Relaxed structures from a DFT study of the ligand transfer O* + SF4 → O-SF3* + F*, which hands F to a top Hf atom (originally bonded to 6 O) on bare monoclinic HfO2(-111)

They can include metastable forms and reference structures, such as a clean host or a free molecule. Learned potentials proposed many of the starting structures, and made any amorphous part.

A slab (F4Hf36O72S), relaxed in r2SCAN+rVV10 with the first 36 atoms held:
113
Lattice="11.8704 0 0 -4.9449 11.0328 0 0 0 25" pbc="T T F"
O 7.925 3.174 6
O 2.319 6.852 6
O -3.286 10.529 6
O 10.59 0.415 6.448
O 4.985 4.093 6.448
O -0.62 7.771 6.448
O 4.385 0.5 6.553
O -1.22 4.177 6.553
O 5.045 7.855 6.553
O 8.164 0.628 6.949
Hf 9.442 2.306 6.904
O 2.559 4.306 6.949
Hf 3.837 5.984 6.904
O -3.046 7.983 6.949
Hf -1.768 9.662 6.904
O 1.771 1.988 7.136
O 8.036 5.665 7.136
O 2.431 9.343 7.136
Hf 3.791 2.556 7.16
Hf -1.815 6.234 7.16
Hf 4.451 9.911 7.16
Hf 6.25 0.095 7.445
Hf 0.579 0.316 7.425
Hf 0.645 3.773 7.445
Hf 6.844 3.994 7.425
Hf 6.91 7.45 7.445
Hf 1.239 7.671 7.425
O 5.826 2.099 7.943
O 0.221 5.776 7.943
O 6.486 9.454 7.943
O -0.571 2.208 8.154
O 5.695 5.886 8.154
O 0.089 9.564 8.154
O 8.513 3.061 8.492
O 2.908 6.738 8.492
O -2.697 10.416 8.492
O 3.734 2.892 9.127
O -1.856 6.591 9.123
O 4.385 10.263 9.141
O 6.654 0.177 9.507
O 1.029 3.856 9.492
O 7.298 7.533 9.494
O 0.224 0.27 9.73
O 6.487 3.931 9.745
O 0.91 7.645 9.744
Hf 5.493 2.013 10.033
Hf -0.117 5.706 10.025
Hf 6.134 9.387 10.038
O 4.209 0.431 10.16
O -1.394 4.12 10.18
O 4.871 7.776 10.165
Hf -0.294 2.247 10.28
Hf 5.979 5.914 10.267
Hf 0.386 9.619 10.28
Hf 8.539 3.532 10.496
Hf 2.944 7.226 10.501
Hf -2.673 10.906 10.493
O 9.643 1.676 10.565
O 4.037 5.337 10.576
O -1.546 9.035 10.6
Hf 2.76 3.75 10.726
Hf -2.835 7.444 10.716
Hf 8.417 0.078 10.812
O 8.043 5.517 11.026
O 1.73 1.844 11.06
O 2.436 9.221 11.131
O 7.209 1.9 11.3
O 1.603 5.591 11.265
O -3.975 9.28 11.257
O 4.462 2.831 11.642
O -1.082 6.567 11.635
O 5.168 10.19 11.644
O -0.317 2.746 12.297
O 6.027 6.427 12.26
O 0.446 10.198 12.284
O 8.863 3.55 12.603
O 3.242 7.178 12.574
O -2.352 10.923 12.597
O 2.391 3.696 12.829
O -3.165 7.376 12.804
O 8.22 0.147 13.026
Hf 1.334 1.793 13.344
Hf 7.689 5.478 13.312
Hf 2.002 5.7 13.304
Hf -3.566 9.363 13.3
Hf 7.494 2.103 13.366
O 6.393 3.855 13.418
Hf 2.072 9.173 13.374
O 0.236 0.069 13.557
Hf 4.389 3.243 13.6
Hf -1.138 6.972 13.59
O 0.897 7.519 13.582
Hf 5.211 10.342 13.747
O 5.656 1.547 13.942
Hf -1.206 3.634 13.894
O 0.095 5.222 13.877
Hf 5.059 7.048 13.874
O 6.421 8.714 13.854
Hf -0.549 10.867 13.87
O 3.847 5.259 14.235
O -1.707 8.982 14.205
O 3.207 1.691 14.308
O -2.33 5.463 14.299
O 3.914 8.843 14.308
O 0.227 2.601 14.759
O 6.594 6.186 14.765
O 0.983 9.994 14.773
O 8.92 2.551 14.882
F 10.057 0.186 15.479
S 8.661 2.078 16.546
F 7.851 3.421 16.744
F 10.106 2.601 16.842
F 8.518 1.829 18.195

A slab (F4Hf36O72S), relaxed in r2SCAN+rVV10 with the first 36 atoms held:
113
Lattice="11.8704 0 0 -4.9449 11.0328 0 0 0 25" pbc="T T F"
O 7.925 3.174 6
O 2.319 6.852 6
O -3.286 10.529 6
O 10.59 0.415 6.448
O 4.985 4.093 6.448
O -0.62 7.771 6.448
O 4.385 0.5 6.553
O -1.22 4.177 6.553
O 5.045 7.855 6.553
O 8.164 0.628 6.949
Hf 9.442 2.306 6.904
O 2.559 4.306 6.949
Hf 3.837 5.984 6.904
O -3.046 7.983 6.949
Hf -1.768 9.662 6.904
O 1.771 1.988 7.136
O 8.036 5.665 7.136
O 2.431 9.343 7.136
Hf 3.791 2.556 7.16
Hf -1.815 6.234 7.16
Hf 4.451 9.911 7.16
Hf 6.25 0.095 7.445
Hf 0.579 0.316 7.425
Hf 0.645 3.773 7.445
Hf 6.844 3.994 7.425
Hf 6.91 7.45 7.445
Hf 1.239 7.671 7.425
O 5.826 2.099 7.943
O 0.221 5.776 7.943
O 6.486 9.454 7.943
O -0.571 2.208 8.154
O 5.695 5.886 8.154
O 0.089 9.564 8.154
O 8.513 3.061 8.492
O 2.908 6.738 8.492
O -2.697 10.416 8.492
O 3.745 2.908 9.126
O -1.865 6.595 9.127
O 4.406 10.274 9.134
O 6.651 0.18 9.5
O 1.033 3.86 9.49
O 7.299 7.544 9.498
O 0.227 0.267 9.734
O 6.491 3.948 9.737
O 0.89 7.626 9.736
Hf 5.496 2.017 10.027
Hf -0.124 5.703 10.026
O -1.403 4.119 10.149
O 4.86 7.783 10.14
Hf 6.134 9.396 10.069
O 4.212 0.433 10.16
Hf -0.288 2.245 10.27
Hf 5.977 5.937 10.265
Hf 0.385 9.609 10.272
Hf 8.538 3.555 10.493
Hf 2.937 7.221 10.489
Hf -2.669 10.9 10.491
O 9.654 1.685 10.616
O 4.051 5.348 10.614
O -1.551 9.035 10.603
Hf 2.767 3.753 10.73
Hf -2.84 7.448 10.735
Hf 8.415 0.063 10.775
O 1.762 1.844 11.032
O 8.012 5.541 11.043
O 2.435 9.195 11.052
O 7.228 1.921 11.272
O 1.605 5.587 11.264
O -3.97 9.278 11.285
O 4.493 2.842 11.639
O -1.104 6.542 11.645
O 5.158 10.178 11.683
O -0.23 2.84 12.247
O 6.043 6.568 12.264
O 0.461 10.162 12.263
O 8.826 3.63 12.601
O 3.211 7.222 12.592
O -2.322 10.956 12.616
O 2.431 3.692 12.828
O -3.166 7.403 12.845
O 8.057 0.044 12.885
O 0.177 0.118 13.326
Hf 1.401 1.795 13.306
Hf 7.592 2.061 13.3
Hf 7.686 5.498 13.322
Hf 1.976 5.688 13.303
Hf 2.126 9.151 13.311
Hf -3.489 9.411 13.326
O 6.448 3.839 13.481
Hf 4.449 3.226 13.599
Hf -1.126 6.929 13.607
O 0.886 7.5 13.556
Hf 5.114 10.746 13.783
O 5.716 1.531 13.907
Hf -1.188 3.518 13.851
O 0.103 5.192 13.907
Hf 5.007 7.073 13.86
Hf -0.463 10.856 13.872
O 9.451 1.721 14.187
O 3.858 5.309 14.208
O -1.629 8.978 14.158
O 4.04 8.982 14.2
O 3.265 1.694 14.307
O -2.344 5.397 14.314
O 6.617 8.799 14.321
O 0.297 2.561 14.73
O 1.058 9.962 14.75
O 6.519 6.183 14.754
F -3.879 10.093 15.65
F 5.576 10.748 15.748
S 6.836 8.982 16.1
F 7.976 7.879 16.173
F 7.187 9.485 17.628

A slab (F4Hf36O72S), relaxed in r2SCAN+rVV10 with the first 36 atoms held:
113
Lattice="11.8704 0 0 -4.9449 11.0328 0 0 0 25" pbc="T T F"
O 7.925 3.174 6
O 2.319 6.852 6
O -3.286 10.529 6
O 10.59 0.415 6.448
O 4.985 4.093 6.448
O -0.62 7.771 6.448
O 4.385 0.5 6.553
O -1.22 4.177 6.553
O 5.045 7.855 6.553
O 8.164 0.628 6.949
Hf 9.442 2.306 6.904
O 2.559 4.306 6.949
Hf 3.837 5.984 6.904
O -3.046 7.983 6.949
Hf -1.768 9.662 6.904
O 1.771 1.988 7.136
O 8.036 5.665 7.136
O 2.431 9.343 7.136
Hf 3.791 2.556 7.16
Hf -1.815 6.234 7.16
Hf 4.451 9.911 7.16
Hf 6.25 0.095 7.445
Hf 0.579 0.316 7.425
Hf 0.645 3.773 7.445
Hf 6.844 3.994 7.425
Hf 6.91 7.45 7.445
Hf 1.239 7.671 7.425
O 5.826 2.099 7.943
O 0.221 5.776 7.943
O 6.486 9.454 7.943
O -0.571 2.208 8.154
O 5.695 5.886 8.154
O 0.089 9.564 8.154
O 8.513 3.061 8.492
O 2.908 6.738 8.492
O -2.697 10.416 8.492
O 3.739 2.896 9.127
O -1.875 6.553 9.128
O 4.393 10.234 9.127
O 6.637 0.187 9.499
O 1.022 3.863 9.5
O 7.301 7.52 9.5
O 0.22 0.27 9.735
O 6.502 3.936 9.737
O 0.883 7.621 9.723
Hf 5.481 2.025 10.031
Hf -0.119 5.706 10.028
Hf 6.151 9.372 10.024
O 4.211 0.434 10.184
O -1.388 4.105 10.246
O 4.882 7.776 10.193
Hf -0.287 2.248 10.318
Hf 5.982 5.903 10.278
Hf 0.367 9.596 10.268
Hf 8.55 3.513 10.52
Hf 2.938 7.218 10.491
Hf -2.681 10.907 10.491
O 9.632 1.661 10.562
O 4.042 5.343 10.566
O -1.574 9.032 10.566
Hf 8.373 0.072 10.729
Hf 2.762 3.758 10.732
Hf -2.838 7.44 10.732
O 1.759 1.853 11.033
O 2.411 9.19 11.042
O 8.055 5.48 11.082
O 7.212 1.926 11.3
O 1.615 5.601 11.269
O -3.995 9.293 11.262
O 4.505 2.879 11.639
O -1.075 6.598 11.624
O 5.177 10.216 11.628
O -0.317 2.643 12.343
O 6.015 6.373 12.28
O 0.386 10.096 12.272
O 3.242 7.221 12.591
O -2.405 10.927 12.605
O 8.06 0.005 12.797
O 8.883 3.472 12.758
O 2.422 3.696 12.819
O -3.186 7.406 12.795
Hf 1.365 1.792 13.348
Hf 2.026 5.699 13.315
Hf 2.063 9.158 13.333
Hf -3.605 9.375 13.319
Hf 7.555 1.981 13.351
Hf 7.692 5.456 13.353
Hf 4.438 3.228 13.606
O 6.472 3.786 13.591
Hf -1.137 7.004 13.578
O 0.904 7.502 13.596
Hf 5.137 10.453 13.606
O 0.196 0.094 13.7
O 5.679 1.485 13.836
O 6.36 8.777 13.804
O 0.113 5.237 13.865
Hf 5.073 7.097 13.87
Hf -0.553 10.841 13.862
Hf -1.127 3.658 14.022
O 3.871 5.273 14.228
O -2.317 5.524 14.243
O -1.738 8.996 14.222
O 3.269 1.681 14.301
O 3.921 8.963 14.301
O 9.242 1.221 14.583
O 0.429 2.683 14.781
O 6.602 6.255 14.774
O 0.993 9.99 14.753
F 9.829 3.456 15.799
S 9.086 1.384 16.401
F 10.626 1.113 16.463
F 3.735 10.883 16.482
F 9.111 1.466 18.054

A slab (F4Hf36O72S), relaxed in r2SCAN+rVV10 with the first 36 atoms held:
113
Lattice="11.8704 0 0 -4.9449 11.0328 0 0 0 25" pbc="T T F"
O 7.925 3.174 6
O 2.319 6.852 6
O -3.286 10.529 6
O 10.59 0.415 6.448
O 4.985 4.093 6.448
O -0.62 7.771 6.448
O 4.385 0.5 6.553
O -1.22 4.177 6.553
O 5.045 7.855 6.553
O 8.164 0.628 6.949
Hf 9.442 2.306 6.904
O 2.559 4.306 6.949
Hf 3.837 5.984 6.904
O -3.046 7.983 6.949
Hf -1.768 9.662 6.904
O 1.771 1.988 7.136
O 8.036 5.665 7.136
O 2.431 9.343 7.136
Hf 3.791 2.556 7.16
Hf -1.815 6.234 7.16
Hf 4.451 9.911 7.16
Hf 6.25 0.095 7.445
Hf 0.579 0.316 7.425
Hf 0.645 3.773 7.445
Hf 6.844 3.994 7.425
Hf 6.91 7.45 7.445
Hf 1.239 7.671 7.425
O 5.826 2.099 7.943
O 0.221 5.776 7.943
O 6.486 9.454 7.943
O -0.571 2.208 8.154
O 5.695 5.886 8.154
O 0.089 9.564 8.154
O 8.513 3.061 8.492
O 2.908 6.738 8.492
O -2.697 10.416 8.492
O 3.733 2.913 9.133
O -1.876 6.554 9.119
O 4.401 10.255 9.13
O 6.642 0.182 9.498
O 1.028 3.834 9.506
O 7.293 7.543 9.49
O 0.236 0.283 9.734
O 6.491 3.941 9.729
O 0.883 7.623 9.731
Hf 5.475 2.033 10.028
Hf -0.093 5.698 10.041
Hf 6.14 9.377 10.03
O 4.216 0.431 10.167
O 4.867 7.793 10.199
Hf -0.298 2.251 10.329
O -1.374 4.094 10.262
Hf 5.984 5.93 10.268
Hf 0.385 9.596 10.274
Hf 8.533 3.536 10.489
Hf 2.916 7.191 10.524
Hf -2.661 10.874 10.451
O 9.636 1.676 10.574
O 4.061 5.352 10.582
O -1.562 9.032 10.569
Hf 8.372 0.076 10.737
Hf -2.84 7.436 10.718
Hf 2.766 3.81 10.765
O 1.794 1.835 11.046
O 8.027 5.511 11.031
O 2.434 9.181 11.042
O 1.626 5.592 11.249
O 7.226 1.928 11.281
O -3.986 9.298 11.265
O 4.505 2.875 11.641
O -1.128 6.558 11.593
O 5.208 10.274 11.638
O 6.039 6.479 12.256
O 0.428 10.137 12.267
O -0.234 2.577 12.425
O 8.864 3.568 12.63
O -2.379 10.94 12.573
O 3.215 7.227 12.666
O -3.171 7.397 12.798
O 3.087 11.015 12.812
O 2.404 3.667 12.872
Hf 1.568 1.68 13.148
Hf 7.624 1.969 13.329
Hf 7.644 5.499 13.321
Hf 2.091 9.107 13.319
Hf -3.592 9.368 13.325
O 0.811 7.495 13.401
Hf 2.015 5.689 13.533
Hf -1.138 6.924 13.548
Hf 4.513 3.229 13.603
O 6.527 3.781 13.552
Hf 5.146 10.584 13.605
O 0.02 5.088 13.71
O 0.297 0.166 13.794
O 6.384 8.855 13.816
O 5.755 1.469 13.92
Hf -1.358 3.592 13.884
Hf 5.072 7.154 13.862
Hf -0.476 10.809 13.89
O 4.087 5.203 14.052
O 9.512 1.549 14.174
O -1.728 8.989 14.197
O 3.298 1.644 14.291
O -2.383 5.43 14.252
O 3.959 9.056 14.299
O 6.61 6.305 14.762
O 1.01 9.904 14.768
O 0.668 2.629 15.032
F 2.003 6.101 15.425
F -1.49 3.467 15.895
S 0.227 2.114 16.345
F 1.482 1.205 16.73
F 0.631 3.248 17.335

A slab (F4Hf36O72S), relaxed in r2SCAN+rVV10 with the first 36 atoms held:
113
Lattice="11.8704 0 0 -4.9449 11.0328 0 0 0 25" pbc="T T F"
O 7.925 3.174 6
O 2.319 6.852 6
O -3.286 10.529 6
O 10.59 0.415 6.448
O 4.985 4.093 6.448
O -0.62 7.771 6.448
O 4.385 0.5 6.553
O -1.22 4.177 6.553
O 5.045 7.855 6.553
O 8.164 0.628 6.949
Hf 9.442 2.306 6.904
O 2.559 4.306 6.949
Hf 3.837 5.984 6.904
O -3.046 7.983 6.949
Hf -1.768 9.662 6.904
O 1.771 1.988 7.136
O 8.036 5.665 7.136
O 2.431 9.343 7.136
Hf 3.791 2.556 7.16
Hf -1.815 6.234 7.16
Hf 4.451 9.911 7.16
Hf 6.25 0.095 7.445
Hf 0.579 0.316 7.425
Hf 0.645 3.773 7.445
Hf 6.844 3.994 7.425
Hf 6.91 7.45 7.445
Hf 1.239 7.671 7.425
O 5.826 2.099 7.943
O 0.221 5.776 7.943
O 6.486 9.454 7.943
O -0.571 2.208 8.154
O 5.695 5.886 8.154
O 0.089 9.564 8.154
O 8.513 3.061 8.492
O 2.908 6.738 8.492
O -2.697 10.416 8.492
O 3.736 2.89 9.13
O -1.875 6.544 9.13
O 4.396 10.248 9.127
O 6.636 0.183 9.498
O 1.028 3.855 9.509
O 7.296 7.535 9.494
O 0.229 0.276 9.739
O 6.49 3.938 9.732
O 0.883 7.613 9.728
Hf 5.486 2.025 10.033
Hf -0.115 5.702 10.034
Hf 6.144 9.384 10.029
O 4.22 0.427 10.2
O 4.873 7.788 10.194
Hf -0.298 2.251 10.341
O -1.381 4.101 10.262
Hf 5.982 5.919 10.269
Hf 0.377 9.591 10.272
Hf 8.536 3.53 10.506
Hf 2.933 7.216 10.501
O -1.573 9.024 10.548
Hf -2.669 10.875 10.469
O 9.633 1.673 10.572
O 4.04 5.35 10.567
Hf 8.368 0.074 10.738
Hf 2.776 3.772 10.736
Hf -2.841 7.434 10.735
O 1.785 1.829 11.041
O 8.027 5.507 11.042
O 2.42 9.186 11.025
O 7.225 1.927 11.283
O 1.615 5.594 11.286
O -3.991 9.287 11.265
O 4.517 2.887 11.64
O -1.076 6.591 11.63
O 5.18 10.254 11.631
O 5.997 6.41 12.267
O 0.383 10.037 12.284
O -0.252 2.598 12.391
O 3.203 7.239 12.618
O -2.394 10.925 12.592
O 8.837 3.567 12.666
O 2.419 3.66 12.822
O -3.19 7.385 12.796
O 3.047 11.001 12.803
Hf 1.487 1.691 13.2
Hf 7.612 1.973 13.336
Hf 7.645 5.474 13.332
Hf 1.99 5.655 13.345
Hf 2.076 9.118 13.342
Hf -3.611 9.355 13.329
Hf 4.472 3.223 13.613
O 6.482 3.781 13.602
Hf -1.138 6.931 13.595
Hf 5.122 10.575 13.603
O 0.248 0.118 13.701
O 0.885 7.443 13.655
O 5.705 1.462 13.845
O 6.359 8.819 13.807
O 0.074 5.112 13.86
Hf 5.062 7.153 13.863
Hf -0.51 10.811 13.882
Hf -1.335 3.548 14.002
O 9.491 1.5 14.125
O 3.883 5.27 14.182
O -2.362 5.454 14.23
O -1.739 8.965 14.21
O 3.28 1.657 14.275
O 3.93 9.033 14.314
O 6.574 6.281 14.761
O 1 9.943 14.772
O 0.517 2.601 14.895
F 10.031 3.454 15.862
F 2.134 3.805 15.978
F 1.595 1.452 16.542
S 0.905 2.879 16.472
F 1.569 3.115 18.026

A slab (F4Hf36O72S), relaxed in r2SCAN+rVV10 with the first 36 atoms held:
113
Lattice="11.8704 0 0 -4.9449 11.0328 0 0 0 25" pbc="T T F"
O 7.925 3.174 6
O 2.319 6.852 6
O -3.286 10.529 6
O 10.59 0.415 6.448
O 4.985 4.093 6.448
O -0.62 7.771 6.448
O 4.385 0.5 6.553
O -1.22 4.177 6.553
O 5.045 7.855 6.553
O 8.164 0.628 6.949
Hf 9.442 2.306 6.904
O 2.559 4.306 6.949
Hf 3.837 5.984 6.904
O -3.046 7.983 6.949
Hf -1.768 9.662 6.904
O 1.771 1.988 7.136
O 8.036 5.665 7.136
O 2.431 9.343 7.136
Hf 3.791 2.556 7.16
Hf -1.815 6.234 7.16
Hf 4.451 9.911 7.16
Hf 6.25 0.095 7.445
Hf 0.579 0.316 7.425
Hf 0.645 3.773 7.445
Hf 6.844 3.994 7.425
Hf 6.91 7.45 7.445
Hf 1.239 7.671 7.425
O 5.826 2.099 7.943
O 0.221 5.776 7.943
O 6.486 9.454 7.943
O -0.571 2.208 8.154
O 5.695 5.886 8.154
O 0.089 9.564 8.154
O 8.513 3.061 8.492
O 2.908 6.738 8.492
O -2.697 10.416 8.492
O 3.763 2.902 9.122
O -1.865 6.562 9.124
O 4.381 10.233 9.141
O 6.626 0.176 9.505
O 1.04 3.865 9.493
O 7.291 7.52 9.488
O 6.5 3.935 9.739
O 0.881 7.62 9.725
O 0.23 0.257 9.753
Hf 5.5 2.014 10.032
Hf -0.106 5.695 10.028
Hf 6.129 9.388 10.075
O -1.37 4.102 10.234
O 4.874 7.789 10.219
O 4.198 0.435 10.259
Hf -0.283 2.239 10.313
Hf 5.992 5.913 10.265
Hf 0.365 9.602 10.273
O 9.629 1.669 10.532
Hf 8.558 3.528 10.508
Hf 2.933 7.216 10.49
Hf -2.709 10.872 10.494
O 4.045 5.357 10.551
O -1.585 9.045 10.59
Hf 2.793 3.768 10.699
Hf -2.84 7.427 10.713
Hf 8.403 0.067 10.771
O 1.846 1.857 10.974
O 8.038 5.512 11.043
O 2.382 9.184 11.058
O 7.236 1.909 11.279
O 1.622 5.584 11.279
O -3.994 9.225 11.273
O 4.556 2.915 11.638
O -1.063 6.577 11.616
O 5.177 10.287 11.69
O -0.27 2.505 12.304
O 6.001 6.366 12.276
O 0.327 10.031 12.308
O 8.827 3.586 12.644
O 3.199 7.235 12.586
O -2.818 10.964 12.738
O 2.474 3.681 12.825
O -3.169 7.323 12.792
O 2.99 10.969 12.86
Hf 1.528 1.901 13.25
Hf 7.607 2.009 13.314
Hf 7.712 5.442 13.334
Hf 2.013 5.669 13.335
Hf 2.02 9.08 13.314
Hf -3.564 9.194 13.39
Hf 4.532 3.209 13.608
Hf -1.099 6.832 13.588
O 6.508 3.795 13.712
O 0.904 7.403 13.713
O 6.354 8.989 13.721
O 5.715 1.449 13.806
O 0.127 5.034 13.827
Hf 4.896 10.524 13.796
Hf 5.077 7.127 13.852
Hf -0.502 10.789 13.935
O 9.428 1.529 14.074
Hf -1.237 3.379 14.113
O -1.61 8.87 14.102
O 3.909 5.306 14.202
O 3.344 1.673 14.285
O -2.34 5.424 14.278
O 3.832 8.917 14.346
O 0.377 2.286 14.716
O 6.648 6.396 14.744
O 0.996 9.956 14.796
O -3.584 10.28 15.372
F 5.672 10.752 15.614
F 10.023 3.409 15.933
S -4.232 10.195 16.684
F 0.613 0.637 17.156
F -2.96 9.893 17.605
